Relaxed structures from a DFT study of an N vacancy near the interface of Si3N4 on the polar faces of Al0.25Ga0.75N

They can include metastable forms and reference structures, such as a clean host or a free molecule. Learned potentials proposed many of the starting structures, and made any amorphous part.

A periodic cell (Al20Ga55H21N145Si50, net moment 1 μB), relaxed in r2SCAN:
291
Lattice="11.4786 0 0 -0.4415 11.4701 0 -0.3003 -0.2072 23.7841" pbc="T T T"
H 7.224 10.393 0.052
N 10.309 1.125 0.37
N 6.501 1.695 0.432
N 9.141 4.355 0.675
N 3.703 2.747 0.83
N 0.711 3.506 0.808
N 6.054 4.99 0.802
N -0.074 6.61 0.776
N 2.117 8.898 0.834
N 1.666 0.398 0.949
N 8.276 7.337 0.934
N 5.229 8.045 0.892
N 10.557 9.649 0.853
N 4.414 11.169 0.913
N 3.063 5.826 0.979
N 7.501 10.398 1.026
Ga 8.743 2.391 1.222
Al 0.435 1.666 1.315
Ga 5.57 3.138 1.347
Al 9.277 10.977 1.307
Ga 1.761 7.069 1.421
Ga 10.076 7.872 1.448
Ga 3.904 9.392 1.409
Al 0.837 10.179 1.411
Ga 3.366 0.89 1.466
Ga 2.495 4.126 1.469
Ga 10.897 4.798 1.458
Ga 7.82 5.523 1.461
Al 4.731 6.273 1.465
Ga 6.975 8.611 1.534
Ga 6.652 0.229 1.689
N 9.235 10.938 3.24
N 0.346 1.75 3.25
N 8.766 2.529 3.31
N 5.663 3.287 3.305
N 0.856 10.075 3.326
N 3.483 0.961 3.411
N 2.555 4.059 3.416
N 10.947 4.824 3.358
N 7.814 5.541 3.38
N 4.814 6.327 3.377
N 1.721 7.118 3.403
N 10.07 7.85 3.371
N 6.939 8.616 3.447
N 3.895 9.332 3.379
N 6.57 0.219 3.536
Ga 1.67 0.446 3.915
Ga 10.089 1.246 3.946
Al 3.027 5.83 3.93
Ga 7.008 2.049 4.014
Ga 3.889 2.757 3.987
Ga 0.79 3.5 3.983
Ga 9.187 4.288 3.991
Al 6.074 5.043 3.954
Ga -0.047 6.6 4.007
Ga 8.3 7.333 4.005
Al 5.2 8.088 4
Al 2.142 8.865 3.989
Ga 10.551 9.658 3.954
Ga 7.5 10.404 4.026
Ga 4.324 11.135 4.046
N 6.096 5.03 5.842
N 1.687 0.461 5.888
N 10.094 1.226 5.902
N 3.895 2.755 5.927
N 0.768 3.537 5.932
N 9.244 4.305 5.933
N 2.992 5.84 5.85
N 8.318 7.353 5.931
N 5.185 8.13 5.883
N 2.166 8.856 5.892
N 10.535 9.653 5.898
N 6.981 1.97 5.953
N -0.038 6.555 5.953
N 7.431 10.444 5.957
N 4.365 11.126 5.993
Al 6.545 0.209 6.539
Ga 8.767 2.501 6.532
Ga 2.562 4.049 6.521
Al 10.978 4.8 6.532
Ga 7.857 5.55 6.506
Ga 4.769 6.316 6.503
Al 1.717 7.097 6.481
Ga 10.104 7.871 6.531
Ga 6.965 8.635 6.519
Al 3.89 9.364 6.523
Ga 0.834 10.146 6.546
Ga 3.448 0.964 6.554
Ga 0.38 1.733 6.565
Ga 5.657 3.265 6.556
Ga 9.219 10.918 6.563
N 6.536 0.214 8.438
N 10.988 4.784 8.422
N 7.817 5.546 8.435
N 1.724 7.093 8.366
N 3.924 9.327 8.406
N 3.422 0.998 8.513
N 0.414 1.696 8.529
N 8.759 2.499 8.466
N 5.628 3.283 8.502
N 2.608 4 8.478
N 4.828 6.309 8.461
N 10.099 7.909 8.469
N 6.941 8.622 8.454
N 0.846 10.191 8.512
N 9.212 10.918 8.503
Ga 9.194 4.31 9.032
Ga -0.043 6.6 9.009
Ga 8.309 7.35 9.008
Al 5.219 8.083 9.016
Ga 10.087 1.236 9.119
Ga 6.983 1.995 9.094
Al 3.895 2.75 9.095
Ga 0.838 3.512 9.128
Al 6.103 5.031 9.055
Ga 3.019 5.811 9.068
Ga 2.153 8.855 9.089
Ga 7.428 10.406 9.081
Ga 4.309 11.134 9.057
Al 1.719 0.452 9.155
Ga 10.559 9.692 9.178
N 6.127 4.997 10.945
N -0.025 6.639 10.924
N 8.336 7.368 10.911
N 5.21 8.077 10.894
N 3.906 2.753 10.986
N 9.189 4.31 10.95
N 2.962 5.836 11.01
N 2.182 8.804 11.044
N 7.435 10.409 11.038
N 4.268 11.049 10.996
N 1.69 0.454 11.069
N 10.067 1.299 11.058
N 7.046 1.978 11.063
N 0.815 3.488 11.125
N 10.558 9.757 11.186
Ga 10.963 4.863 11.512
Ga 4.775 6.268 11.537
Ga 6.981 8.593 11.534
Ga 6.47 0.164 11.58
Al 0.355 1.696 11.642
Al 8.789 2.583 11.591
Ga 5.669 3.221 11.611
Ga 7.861 5.612 11.593
Al 1.665 7.071 11.627
Ga 10.089 7.904 11.565
Al 3.93 9.265 11.567
Ga 3.474 0.961 11.702
Ga 2.606 4.048 11.743
Ga 0.943 10.118 11.824
Ga 9.134 11.026 11.752
H 0.235 1.449 13.213
H 3.696 1.115 13.274
N 6.12 0.025 13.414
N 8.95 2.965 13.399
N 10.79 5.217 13.423
N 4.994 6.108 13.434
N 6.975 8.287 13.414
N 8.07 5.767 13.514
N 1.383 7.174 13.484
N 9.972 7.836 13.45
N 4.066 8.704 13.498
N 2.98 4.23 13.604
N 5.594 3.134 13.711
N 1.578 9.861 13.741
N 9.037 0.015 13.789
H 6.567 3.397 13.916
H -0.018 4.552 13.854
H 4.272 9.636 13.896
Si 9.166 4.583 13.964
Si -0.226 6.861 14.046
Si 8.384 7.424 13.98
Si 5.493 7.62 14.002
H 0.424 2.626 14.216
Si 4.565 4.637 14.175
Si 2.383 8.364 14.226
H 9.342 10.989 14.341
Si 5.651 1.36 14.436
Si 6.985 11.197 14.473
Si 8.862 1.738 14.574
N 0.54 3.378 14.906
Si 2.151 3.887 15.039
Si 0.875 10.628 15.025
N 7.283 1.396 15.155
N 1.526 0.817 15.367
N 10.651 10.655 15.461
N 9.284 4.339 15.631
N 4.686 0.504 15.739
N 3.328 2.762 15.734
N 5.708 7.657 15.709
N 8.445 7.872 15.682
N 10.116 1.838 15.775
N -0.407 6.81 15.777
N 6.62 10.198 15.787
N 4.708 4.818 15.905
N 2.825 8.064 15.895
Si 10.676 3.447 16.033
Si -0.104 0.789 16.125
Si 3.041 1.174 16.111
N 1.935 5.322 16.065
H 9.068 5.061 16.309
Si 7.032 8.598 16.288
N 1.256 10.006 16.625
Si 9.767 7.518 16.692
Si 4.374 7.911 16.667
Si 5.277 10.881 16.736
Si 4.503 3.376 16.847
H 6.413 2.158 16.95
Si 3.375 5.402 16.903
Si 0.497 5.819 16.92
Si -0.384 10.147 17.065
Si 2.523 9.187 17.262
N 4.26 9.578 17.282
N -0.138 4.179 17.405
N 5.671 2.423 17.608
N 10.329 8.835 17.721
N -0.159 0.241 17.827
N 2.723 1.282 17.788
H 6.809 6.077 17.795
N 4.008 6.651 17.813
N 9.375 6.344 17.867
N 7.037 8.784 18.014
N 6.805 0.129 18.056
H 2.059 0.602 18.137
N 3.399 4.077 18.057
Si 2.581 2.717 18.736
Si 7.961 5.888 18.722
Si 7.314 10.352 18.743
H 9.024 2.75 18.863
Si 10.746 6.461 18.946
N 2.175 8.854 18.92
Si 5.95 1.346 18.997
N 9.953 2.347 18.993
Si -0.294 3.611 19.029
Si 10.353 0.688 19.242
N 8.262 4.379 19.321
N 8.939 10.626 19.309
Si 10.117 9.211 19.413
N 1.055 2.666 19.514
Si 4.317 5.991 19.454
Si 6.454 8.088 19.544
N 4.935 0.142 19.847
N -0.062 5.168 19.866
N 4.887 7.594 19.909
N 5.394 4.79 20.004
N 3.57 2.45 20.095
N 7.541 6.931 20.109
N 10.048 7.648 20.064
Si 3.236 8.046 20.086
Si 1.708 10.033 20.149
N 6.474 9.735 20.221
N 6.314 2.426 20.312
Si 7.051 4.019 20.335
N 2.757 6.334 20.317
N 0.008 9.833 20.275
N 2.167 0.24 20.435
Si 3.696 0.878 20.694
Si 4.824 3.342 20.676
Si 1.074 1.527 20.844
Si 4.85 10.264 20.841
H -0.335 10.609 20.862
N 10.994 0.82 20.997
Si 1.186 5.851 20.957
N 3.239 9.474 21.072
Si 8.789 7.383 21.242
H 0.251 8.112 21.376
Si 7.385 10.189 21.73
N 0.621 7.289 21.834
N 8.445 0.365 21.891
H 7.629 0.962 22.022
N 8.358 8.847 22.042
N 7.272 4.268 22.089
Si 9.892 1.245 22.346
N 1.609 2.364 22.28
N 10.11 3.05 22.325
N 4.453 3.686 22.317
N 9.464 6.027 22.282
N 5.671 10.607 22.331
N 4.014 1.012 22.36
N 0.743 4.976 22.406
H 5.459 6.145 22.418
Si 8.902 4.371 22.678
Si 0.338 3.41 22.841
Si 5.733 4.754 22.837
Si -0.35 6.27 22.819
Si 3.293 2.495 22.892
Si 5.243 0.299 23.294
H 1.836 8.634 23.596
H 10.188 9.395 23.614
H 7.983 7.219 23.701
H 4.961 7.846 23.655

A periodic cell (Al20Ga55H21N145Si50, charge +3), relaxed in HSE06:
291
Lattice="11.4786 0 0 -0.4415 11.4701 0 -0.3003 -0.2072 23.7841" pbc="T T T"
H 7.212 10.387 0.092
N 10.142 1.156 0.476
N 6.729 1.714 0.605
N 9.095 4.307 0.69
N -0.073 6.591 0.697
N 3.758 2.764 0.831
N 0.708 3.508 0.796
N 6.053 4.997 0.793
N 2.114 8.921 0.828
N 3.05 5.824 0.942
N 8.278 7.329 0.941
N 5.218 8.059 0.898
N 10.549 9.647 0.854
N 4.433 11.233 0.919
N 1.619 0.421 0.951
N 7.479 10.385 1.066
Ga 8.671 2.396 1.165
Al 0.383 1.679 1.355
Ga 5.586 3.167 1.399
Ga 10.893 4.793 1.441
Ga 1.755 7.074 1.399
Ga 10.086 7.853 1.434
Ga 3.899 9.413 1.415
Al 0.824 10.191 1.425
Al 9.257 10.923 1.364
Ga 3.332 0.921 1.463
Ga 2.502 4.129 1.471
Ga 7.802 5.533 1.47
Al 4.707 6.283 1.466
Ga 6.967 8.585 1.562
Ga 6.598 0.138 1.778
N 8.692 2.466 3.167
N 0.309 1.755 3.264
N 5.642 3.289 3.33
N 10.914 4.812 3.335
N 0.836 10.076 3.33
N 9.206 10.911 3.266
N 3.455 0.965 3.405
N 2.533 4.06 3.409
N 7.791 5.526 3.378
N 4.787 6.325 3.373
N 1.696 7.112 3.381
N 10.059 7.835 3.357
N 3.876 9.337 3.375
N 6.921 8.596 3.466
N 6.539 0.193 3.599
Ga 1.643 0.447 3.923
Ga 10.051 1.231 3.928
Ga 9.152 4.25 3.943
Al 3.002 5.832 3.937
Ga 6.965 2.033 4.024
Ga 3.859 2.76 3.999
Ga 0.767 3.507 3.985
Al 6.048 5.048 3.969
Ga -0.068 6.588 4.008
Ga 8.292 7.317 4.014
Al 5.174 8.085 4.011
Al 2.122 8.857 3.987
Ga 10.539 9.637 3.967
Ga 7.477 10.374 4.067
Ga 4.277 11.129 4.079
N 6.071 5.034 5.848
N 1.658 0.464 5.888
N 10.056 1.232 5.875
N 6.962 1.973 5.95
N 3.872 2.758 5.93
N 0.745 3.541 5.928
N 9.219 4.28 5.888
N 2.969 5.843 5.855
N 8.301 7.345 5.937
N 5.159 8.13 5.892
N 2.144 8.851 5.891
N 10.514 9.648 5.905
N -0.061 6.552 5.953
N 7.41 10.433 5.981
N 4.332 11.123 6.011
Al 6.522 0.207 6.54
Ga 8.743 2.498 6.54
Ga 2.538 4.052 6.521
Al 10.949 4.796 6.524
Ga 7.84 5.537 6.494
Ga 4.747 6.317 6.51
Al 1.693 7.096 6.487
Ga 10.082 7.867 6.54
Ga 6.941 8.625 6.527
Al 3.864 9.358 6.537
Ga 0.815 10.145 6.541
Ga 3.419 0.97 6.553
Ga 0.346 1.737 6.55
Ga 5.635 3.269 6.557
Ga 9.196 10.924 6.558
N 6.519 0.222 8.438
N 10.962 4.798 8.426
N 7.799 5.542 8.426
N 1.703 7.101 8.384
N 3.895 9.328 8.429
N 3.402 1.007 8.501
N 0.384 1.707 8.515
N 8.741 2.51 8.467
N 5.615 3.288 8.502
N 2.586 4.008 8.479
N 4.807 6.311 8.472
N 10.073 7.912 8.485
N 6.916 8.624 8.46
N 0.83 10.195 8.511
N 9.188 10.937 8.494
Ga 9.169 4.314 9.036
Ga -0.063 6.61 9.01
Ga 8.272 7.343 8.997
Al 5.198 8.084 9.021
Ga 4.292 11.15 9.038
Al 1.698 0.471 9.125
Ga 10.062 1.25 9.124
Ga 6.97 2.001 9.094
Al 3.881 2.754 9.075
Ga 0.816 3.516 9.115
Al 6.088 5.033 9.059
Ga 3.004 5.813 9.062
Ga 2.125 8.863 9.094
Ga 10.532 9.716 9.148
Ga 7.408 10.413 9.073
N 8.288 7.363 10.905
N 5.184 8.083 10.91
N 1.681 0.483 11.03
N 3.904 2.751 10.96
N 9.175 4.332 10.96
N 6.114 5.005 10.961
N 2.948 5.841 11.022
N -0.032 6.678 10.961
N 7.419 10.414 11.032
N 4.258 11.069 10.979
N 10.044 1.323 11.066
N 7.041 1.985 11.068
N 0.802 3.506 11.123
N 2.147 8.82 11.111
N 10.526 9.79 11.15
Ga 10.947 4.875 11.494
Ga 4.765 6.271 11.541
Ga 10.026 7.949 11.478
Ga 6.958 8.609 11.53
Al 3.92 9.302 11.516
Ga 6.463 0.172 11.571
Al 0.339 1.707 11.618
Al 8.774 2.612 11.612
Ga 5.659 3.217 11.595
Ga 7.846 5.613 11.62
Al 1.674 7.066 11.598
Ga 3.463 0.974 11.676
Ga 2.615 4.029 11.707
Ga 0.878 10.191 11.771
Ga 9.108 11.048 11.757
H 0.267 1.361 13.182
H 3.693 1.113 13.26
N 6.109 -0.008 13.412
N 8.923 3.022 13.438
N 10.774 5.325 13.392
N 9.853 7.965 13.374
N 6.925 8.311 13.43
N 4.952 6.133 13.454
N 4.052 8.82 13.514
N 3.077 4.174 13.551
N 8.063 5.788 13.565
N 5.637 3.114 13.698
N 1.395 7.216 13.69
N 1.438 10.018 13.746
N 9.037 -0.003 13.768
H -0.004 4.667 13.834
H 4.38 9.766 13.803
H 6.623 3.337 13.88
Si -0.413 6.988 13.934
H 0.456 2.626 14.017
Si 9.196 4.631 14.012
Si 8.324 7.454 13.992
Si 5.456 7.638 14.001
Si 2.379 8.666 14.118
Si 4.633 4.607 14.168
Si 5.663 1.343 14.422
H 9.356 11.048 14.384
Si 8.878 1.715 14.541
Si 6.992 11.178 14.458
N 0.583 3.432 14.643
Si 2.207 3.781 14.927
N 7.289 1.368 15.14
Si 0.727 10.773 15.084
N 1.498 0.908 15.504
Si 1.436 6.756 15.494
N 10.568 10.791 15.592
N 4.697 0.499 15.739
N 10.114 1.847 15.678
N 9.596 4.51 15.66
N -0.237 7.092 15.675
N 5.66 7.657 15.71
N 8.479 7.856 15.709
N 3.352 2.741 15.752
N 6.615 10.172 15.775
Si 10.838 3.391 15.899
N 4.797 4.754 15.915
N 2.039 5.271 15.914
N 2.648 8.007 15.861
Si 3.057 1.158 16.159
Si 7.03 8.579 16.277
H 9.243 5.07 16.429
Si -0.056 1.079 16.47
N 1.216 10.048 16.635
Si 9.872 7.519 16.715
Si 4.32 7.886 16.663
Si 5.289 10.872 16.708
Si 4.561 3.315 16.842
H 6.437 2.07 16.918
Si 3.417 5.29 16.869
Si -0.444 10.196 17.11
N 4.176 9.555 17.158
N 0.196 3.009 17.292
Si 2.465 9.276 17.328
N 5.727 2.371 17.6
H 6.647 5.964 17.672
N 3.927 6.616 17.739
N 9.317 6.319 17.802
N 10.405 8.785 17.766
N 2.818 1.215 17.856
N -0.163 0.192 18.023
N 6.972 8.744 18.011
N 6.806 0.065 18.065
N 3.436 4.039 18.064
H 2.114 0.557 18.172
H 9.163 2.385 18.548
Si 7.783 6.064 18.597
Si 2.604 2.659 18.77
Si 7.314 10.292 18.768
Si -0.2 3.253 18.923
N 2.144 8.847 18.94
Si 5.996 1.321 19
N 9.865 2.197 19.255
Si 9.991 5.867 19.343
Si 10.343 0.532 19.435
Si 4.277 5.92 19.38
Si 10.134 9.027 19.445
N 8.933 10.469 19.403
N 8.492 4.743 19.47
N -0.055 5.001 19.532
Si 6.328 8.118 19.543
N 1.139 2.556 19.678
N 4.798 7.545 19.828
N 4.982 0.143 19.898
N 5.487 4.789 19.92
N 3.665 2.442 20.096
N 7.393 6.965 20.082
N 9.884 7.469 20.113
Si 3.18 7.975 20.08
N 6.47 2.476 20.237
N 2.717 6.246 20.224
N 6.418 9.716 20.242
Si 1.704 9.984 20.228
Si 7.171 4.102 20.34
N 0.001 9.689 20.365
N 2.222 0.175 20.555
Si 4.934 3.342 20.644
Si 3.746 0.886 20.736
Si 1.115 5.748 20.774
Si 4.825 10.25 20.891
Si 1.112 1.425 20.976
H -0.377 10.39 21.013
N 3.242 9.401 21.083
N 11.024 0.72 21.153
H 0.236 8.027 21.242
Si 8.632 7.355 21.296
N 0.576 7.174 21.661
H 7.645 0.962 21.766
Si 7.347 10.159 21.752
N 8.436 0.328 21.883
N 7.289 4.267 22.085
N 8.24 8.785 22.12
N 0.664 4.894 22.241
N 4.509 3.707 22.275
N 9.426 5.966 22.262
N 4.145 1.071 22.39
Si 9.846 1.222 22.397
N 1.662 2.321 22.357
N 10.091 2.998 22.365
H 5.511 6.167 22.402
N 5.681 10.603 22.366
Si 8.901 4.329 22.716
Si -0.359 6.217 22.731
Si 0.348 3.365 22.835
Si 5.75 4.773 22.834
Si 3.352 2.529 22.895
Si 5.348 0.34 23.336
H 1.842 8.68 23.592
H 10.188 9.402 23.617
H 7.958 7.244 23.714
H 4.957 7.854 23.664

A periodic cell (Al20Ga55H21N145Si50, charge +2, net moment 1 μB), relaxed in HSE06:
291
Lattice="11.4786 0 0 -0.4415 11.4701 0 -0.3003 -0.2072 23.7841" pbc="T T T"
H 7.196 10.372 0.079
N 10.132 1.18 0.432
N 6.699 1.734 0.593
N 9.085 4.327 0.694
N 3.724 2.775 0.809
N 0.691 3.516 0.787
N 6.027 5.009 0.808
N -0.103 6.614 0.75
N 2.096 8.929 0.827
N 10.53 9.657 0.85
N 1.6 0.429 0.925
N 5.2 8.071 0.897
N 4.409 11.249 0.899
N 3.034 5.838 0.954
N 8.255 7.337 0.955
Ga 8.659 2.409 1.147
N 7.458 10.398 1.054
Al 0.365 1.687 1.335
Al 9.239 10.94 1.341
Ga 3.308 0.931 1.45
Ga 5.557 3.176 1.396
Ga 1.739 7.087 1.416
Ga 3.88 9.425 1.407
Al 0.807 10.201 1.416
Ga 2.483 4.141 1.47
Ga 10.88 4.801 1.453
Ga 7.782 5.539 1.481
Al 4.69 6.296 1.476
Ga 10.058 7.873 1.46
Ga 6.947 8.599 1.563
Ga 6.575 0.15 1.758
N 0.3 1.752 3.249
N 8.682 2.464 3.153
N 9.195 10.914 3.248
N 5.628 3.287 3.325
N 10.905 4.807 3.342
N 0.826 10.078 3.319
N 3.442 0.963 3.39
N 2.523 4.057 3.405
N 7.781 5.524 3.383
N 4.779 6.326 3.377
N 1.687 7.113 3.39
N 10.044 7.839 3.372
N 3.866 9.339 3.366
N 6.912 8.598 3.464
N 6.527 0.192 3.581
Ga 1.634 0.446 3.924
Ga 10.044 1.227 3.924
Ga 9.142 4.244 3.946
Al 2.994 5.828 3.941
Ga 6.955 2.028 4.018
Ga 3.847 2.754 4
Ga 0.76 3.499 3.986
Al 6.038 5.044 3.973
Ga -0.078 6.586 4.013
Ga 8.278 7.317 4.022
Al 5.166 8.086 4.012
Al 2.112 8.86 3.988
Ga 10.53 9.643 3.967
Ga 7.468 10.377 4.062
Ga 4.267 11.13 4.074
N 6.071 5.021 5.848
N 2.969 5.827 5.85
N 1.659 0.449 5.884
N 10.057 1.215 5.871
N 6.961 1.958 5.942
N 3.869 2.741 5.927
N 0.745 3.523 5.923
N 9.215 4.264 5.884
N -0.064 6.537 5.948
N 8.299 7.333 5.937
N 5.161 8.12 5.887
N 2.142 8.842 5.886
N 10.514 9.638 5.9
N 7.41 10.422 5.975
N 4.331 11.114 6.002
Al 6.521 0.191 6.545
Ga 8.743 2.481 6.541
Ga 2.537 4.038 6.527
Al 10.949 4.778 6.522
Ga 7.841 5.525 6.503
Ga 4.745 6.307 6.512
Al 1.693 7.082 6.485
Ga 10.084 7.855 6.543
Ga 6.943 8.611 6.535
Al 3.866 9.346 6.535
Ga 3.418 0.953 6.566
Ga 0.35 1.719 6.557
Ga 5.633 3.253 6.557
Ga 0.813 10.132 6.553
Ga 9.199 10.905 6.568
N 6.524 0.194 8.438
N 10.968 4.765 8.412
N 7.812 5.524 8.43
N 1.708 7.075 8.366
N 3.912 9.305 8.413
N 3.408 0.977 8.511
N 0.398 1.676 8.516
N 8.748 2.48 8.464
N 5.62 3.264 8.495
N 2.593 3.983 8.475
N 4.816 6.292 8.463
N 10.087 7.889 8.474
N 6.933 8.598 8.463
N 0.834 10.17 8.512
N 9.202 10.899 8.502
Ga 9.182 4.288 9.04
Ga -0.056 6.579 9.011
Ga 8.301 7.327 9.021
Al 5.211 8.064 9.026
Ga 10.076 1.216 9.119
Ga 6.973 1.974 9.094
Al 3.886 2.73 9.084
Ga 0.822 3.49 9.119
Al 6.095 5.012 9.054
Ga 3.007 5.796 9.066
Ga 2.141 8.834 9.094
Ga 7.417 10.386 9.083
Ga 4.298 11.113 9.058
Al 1.706 0.433 9.153
Ga 10.548 9.671 9.185
N 6.128 4.974 10.943
N -0.027 6.615 10.93
N 8.34 7.343 10.927
N 5.217 8.056 10.904
N 3.912 2.721 10.966
N 9.187 4.288 10.959
N 2.961 5.817 11.005
N 2.179 8.781 11.05
N 7.436 10.384 11.04
N 4.27 11.024 10.994
N 1.693 0.43 11.066
N 10.066 1.275 11.053
N 7.048 1.951 11.058
N 0.813 3.464 11.114
N 10.555 9.73 11.194
Ga 10.964 4.84 11.51
Ga 4.775 6.247 11.531
Ga 6.99 8.57 11.547
Ga 6.473 0.137 11.576
Al 0.355 1.671 11.629
Al 8.79 2.557 11.589
Ga 5.672 3.194 11.593
Ga 7.858 5.59 11.602
Al 1.663 7.047 11.631
Ga 10.094 7.876 11.587
Al 3.93 9.24 11.563
Ga 3.48 0.938 11.687
Ga 2.616 4.019 11.702
Ga 9.136 11.003 11.743
Ga 0.941 10.097 11.821
H 0.238 1.387 13.2
H 3.741 1.099 13.273
N 6.129 -0.008 13.414
N 8.966 2.934 13.402
N 10.804 5.189 13.431
N 5.013 6.083 13.427
N 6.998 8.264 13.438
N 8.082 5.741 13.529
N 1.39 7.149 13.499
N 9.99 7.8 13.485
N 4.075 8.675 13.502
N 3.039 4.158 13.551
N 5.625 3.096 13.694
N 1.578 9.837 13.746
N 9.044 -0.009 13.795
H -0.002 4.515 13.835
H 6.601 3.342 13.896
H 4.285 9.608 13.888
Si 9.18 4.554 13.956
Si 8.402 7.392 14.007
Si 5.507 7.592 13.997
Si 4.606 4.596 14.141
Si -0.211 6.822 14.066
H 0.449 2.552 14.165
Si 2.392 8.347 14.221
H 9.34 10.961 14.343
Si 5.651 1.332 14.418
Si 6.99 11.174 14.471
Si 8.87 1.703 14.57
N 0.581 3.311 14.846
Si 2.204 3.801 14.963
Si 0.877 10.59 15.037
N 7.287 1.368 15.152
N 1.531 0.779 15.396
N 10.656 10.607 15.498
N 9.318 4.294 15.624
N 4.704 0.475 15.746
N 3.366 2.712 15.71
N 5.728 7.637 15.711
N 8.48 7.84 15.724
N 10.132 1.795 15.779
N -0.381 6.733 15.834
N 6.64 10.183 15.796
N 4.751 4.779 15.875
N 2.005 5.239 15.947
N 2.836 8.047 15.896
Si 10.721 3.395 15.959
Si -0.096 0.739 16.142
Si 3.061 1.134 16.116
H 9.123 5.018 16.302
Si 7.051 8.585 16.277
N 1.268 9.98 16.632
Si 9.809 7.473 16.749
Si 4.386 7.907 16.65
Si 5.293 10.862 16.732
Si 4.53 3.347 16.811
Si 3.412 5.375 16.84
Si 0.612 5.685 16.83
H 6.411 2.095 16.887
Si -0.363 10.097 17.096
N -0.096 4.117 17.346
Si 2.535 9.167 17.262
N 4.272 9.56 17.291
N 5.716 2.418 17.574
H 6.619 5.968 17.741
N 2.748 1.27 17.797
N 4.019 6.626 17.776
N 10.392 8.764 17.774
N -0.146 0.196 17.856
N 9.268 6.35 17.906
N 3.439 4.071 18.03
N 7.016 8.777 18.023
N 6.83 0.128 18.053
H 2.05 0.617 18.13
H 9.121 2.571 18.511
Si 2.628 2.714 18.721
Si 7.749 6.077 18.67
Si 7.33 10.351 18.741
N 2.15 8.877 18.922
Si 6.001 1.376 18.969
N 9.964 2.32 19.006
Si -0.243 3.554 18.956
Si 10.376 0.631 19.263
N 8.953 10.571 19.336
Si 4.292 6.01 19.414
Si 10.12 9.109 19.437
N 1.097 2.667 19.512
Si 9.949 5.989 19.465
Si 6.333 8.188 19.546
N 8.482 4.786 19.575
N -0.1 5.159 19.765
N 4.973 0.216 19.867
N 4.805 7.626 19.881
N 5.472 4.849 19.96
N 3.626 2.496 20.087
N 7.366 7.02 20.136
Si 3.18 8.061 20.081
N 6.443 2.529 20.232
N 9.852 7.594 20.186
N 6.432 9.796 20.224
Si 1.702 10.056 20.154
N 2.72 6.333 20.282
N 0 9.779 20.316
Si 7.139 4.146 20.389
N 2.188 0.263 20.469
Si 4.901 3.39 20.635
Si 3.721 0.932 20.705
Si 1.087 1.542 20.856
Si 1.131 5.882 20.888
Si 4.82 10.32 20.851
H -0.368 10.514 20.93
N 10.997 0.843 21.023
N 3.228 9.508 21.06
Si 8.59 7.454 21.341
H 0.217 8.134 21.339
H 7.632 1.051 21.712
Si 7.319 10.247 21.745
N 8.417 0.412 21.839
N 0.56 7.29 21.776
N 7.263 4.294 22.127
N 8.203 8.883 22.158
Si 9.842 1.286 22.328
N 1.629 2.404 22.272
N 10.081 3.068 22.334
N 4.482 3.734 22.273
N 0.677 4.99 22.335
N 9.399 6.038 22.296
N 5.661 10.668 22.341
N 4.099 1.096 22.369
H 5.484 6.193 22.428
Si 8.882 4.385 22.726
Si 0.334 3.43 22.828
Si -0.39 6.287 22.792
Si 3.317 2.559 22.87
Si 5.718 4.796 22.851
Si 5.311 0.375 23.319
H 1.814 8.672 23.59
H 10.162 9.402 23.614
H 7.941 7.235 23.728
H 4.941 7.857 23.662
